Relaxed surfaces of Rb3Mg2Br7 (I4/mmm)

Miller indices refer to the conventional cell with roughly a = 5.2 Å, c = 27.3 Å. A slab's termination, or an adsorbate's site, needn't be the most stable one. Unless it was free, the lattice is the bulk crystal's, which may come from another functional.

A (001) slab (7 Br, 2 Mg and 3 Rb atoms), relaxed in r2SCAN+rVV10:
12
Lattice="5.2813 0 0 0 5.2813 0 0 0 26.566" pbc="T T F"
Br 0 0 7.947
Rb 2.641 2.641 8.363
Mg 0 0 10.552
Br 2.641 0 10.698
Br 0 2.641 10.698
Br 0 0 13.283
Rb 2.641 2.641 13.283
Br 2.641 0 15.868
Br 0 2.641 15.868
Mg 0 0 16.014
Rb 2.641 2.641 18.203
Br 0 0 18.619

A (101) slab (28 Br, 8 Mg and 12 Rb atoms), relaxed in r2SCAN+rVV10 with the first 18 atoms held:
48
Lattice="10.5625 0 0 -2.6406 13.922 0 0 0 26.2708" pbc="T T F"
Rb 0 3.863 11.483
Rb 5.281 3.863 11.483
Br 0 7.183 12.124
Br 5.281 7.183 12.124
Mg 0 9.758 12.621
Mg 5.281 9.758 12.621
Br 2.641 9.875 12.644
Br 7.922 9.875 12.644
Br 0 12.419 13.135
Br 5.281 12.419 13.135
Br 0 1.042 13.627
Br 5.281 1.042 13.627
Mg 2.641 1.159 13.649
Mg 7.922 1.159 13.649
Br 2.641 3.734 14.147
Br 7.922 3.734 14.147
Rb 2.641 7.053 14.788
Rb 7.922 7.053 14.788
Br 0.01 13.727 7.774
Br 5.621 2.037 8.038
Br -0.366 2.012 8.128
Mg 2.974 2.1 8.534
Mg 7.938 2.652 8.806
Br 2.708 4.568 8.907
Br 7.887 5.002 9.562
Rb 7.902 8.249 9.759
Rb 2.651 7.938 9.86
Br 0.034 10.291 10.013
Br 5.239 10.363 10.005
Rb -2.452 12.933 10.464
Rb 2.49 12.807 10.553
Br 7.86 1.335 10.992
Br 2.663 1.545 11.041
Br 5.259 9.372 15.23
Br 0.062 9.582 15.279
Rb 2.792 12.032 15.718
Rb 7.733 11.906 15.807
Br 2.683 0.554 16.266
Br 7.887 0.626 16.258
Rb 5.271 2.979 16.41
Rb 0.02 2.668 16.511
Br 0.035 5.915 16.708
Br 5.214 6.349 17.364
Mg -0.016 8.265 17.465
Mg 4.948 8.817 17.737
Br 8.288 8.905 18.143
Br 2.301 8.88 18.232
Br 5.271 11.112 18.497

A (110) slab (21 Br, 6 Mg and 9 Rb atoms), relaxed in r2SCAN+rVV10:
36
Lattice="7.4688 0 0 -3.7344 13.6693 0 0 0 27.1032" pbc="T T F"
Br 1.474 2.656 8.034
Br 2.26 11.013 8.034
Br 3.734 0 9.467
Mg 3.282 2.642 9.747
Mg 0.453 11.027 9.747
Rb 0 0 9.825
Br 3.828 5.182 9.825
Br -0.093 8.487 9.825
Rb -0.031 5.027 9.939
Rb 3.765 8.642 9.939
Br 5.529 2.458 11.547
Br -1.795 11.212 11.547
Br 1.8 2.571 11.804
Br 1.935 11.098 11.804
Br 0 0 13.552
Rb 3.734 0 13.552
Mg -0.218 2.651 13.552
Rb 3.749 4.892 13.552
Br -0.175 5.299 13.552
Br 3.909 8.37 13.552
Rb -0.015 8.777 13.552
Mg 3.953 11.018 13.552
Br 1.8 2.571 15.299
Br 1.935 11.098 15.299
Br 5.529 2.458 15.556
Br -1.795 11.212 15.556
Rb -0.031 5.027 17.164
Rb 3.765 8.642 17.164
Rb 0 0 17.279
Br 3.828 5.182 17.278
Br -0.093 8.487 17.278
Mg 3.282 2.642 17.356
Mg 0.453 11.027 17.356
Br 3.734 0 17.637
Br 1.474 2.656 19.069
Br 2.26 11.013 19.069

A (100) slab (28 Br, 8 Mg and 12 Rb atoms), relaxed in r2SCAN+rVV10 with the first 24 atoms held:
48
Lattice="5.2813 0 0 0 27.3386 0 0 0 23.8219" pbc="T T F"
Rb 0 0 10.591
Br 2.641 2.592 10.591
Rb 0 4.955 10.591
Br 0 8.336 10.591
Mg 0 10.959 10.591
Br 2.641 11.077 10.591
Br 0 13.669 10.591
Br 2.641 16.261 10.591
Mg 0 16.38 10.591
Br 0 19.002 10.591
Rb 0 22.383 10.591
Br 2.641 24.747 10.591
Br 2.641 0 13.231
Br 0 2.592 13.231
Mg 2.641 2.71 13.231
Br 2.641 5.333 13.231
Rb 2.641 8.714 13.231
Br 0 11.077 13.231
Rb 2.641 13.669 13.231
Br 0 16.261 13.231
Rb 2.641 18.624 13.231
Br 2.641 22.006 13.231
Mg 2.641 24.628 13.231
Br 0 24.747 13.231
Br 0 2.621 7.714
Br 0 24.718 7.714
Br 2.641 0 7.823
Br 0 11.039 7.916
Br 0 16.3 7.916
Mg 2.641 2.681 8.032
Mg 2.641 24.658 8.032
Br 2.641 5.276 8.076
Br 2.641 22.062 8.076
Rb 2.641 8.643 8.221
Rb 2.641 18.695 8.221
Rb 2.641 13.669 8.266
Rb 0 0 15.556
Rb 0 5.026 15.601
Rb 0 22.312 15.601
Br 0 8.393 15.746
Br 0 18.945 15.746
Mg 0 10.989 15.79
Mg 0 16.35 15.79
Br 2.641 2.631 15.905
Br 2.641 24.708 15.905
Br 0 13.669 15.999
Br 2.641 11.048 16.108
Br 2.641 16.29 16.108
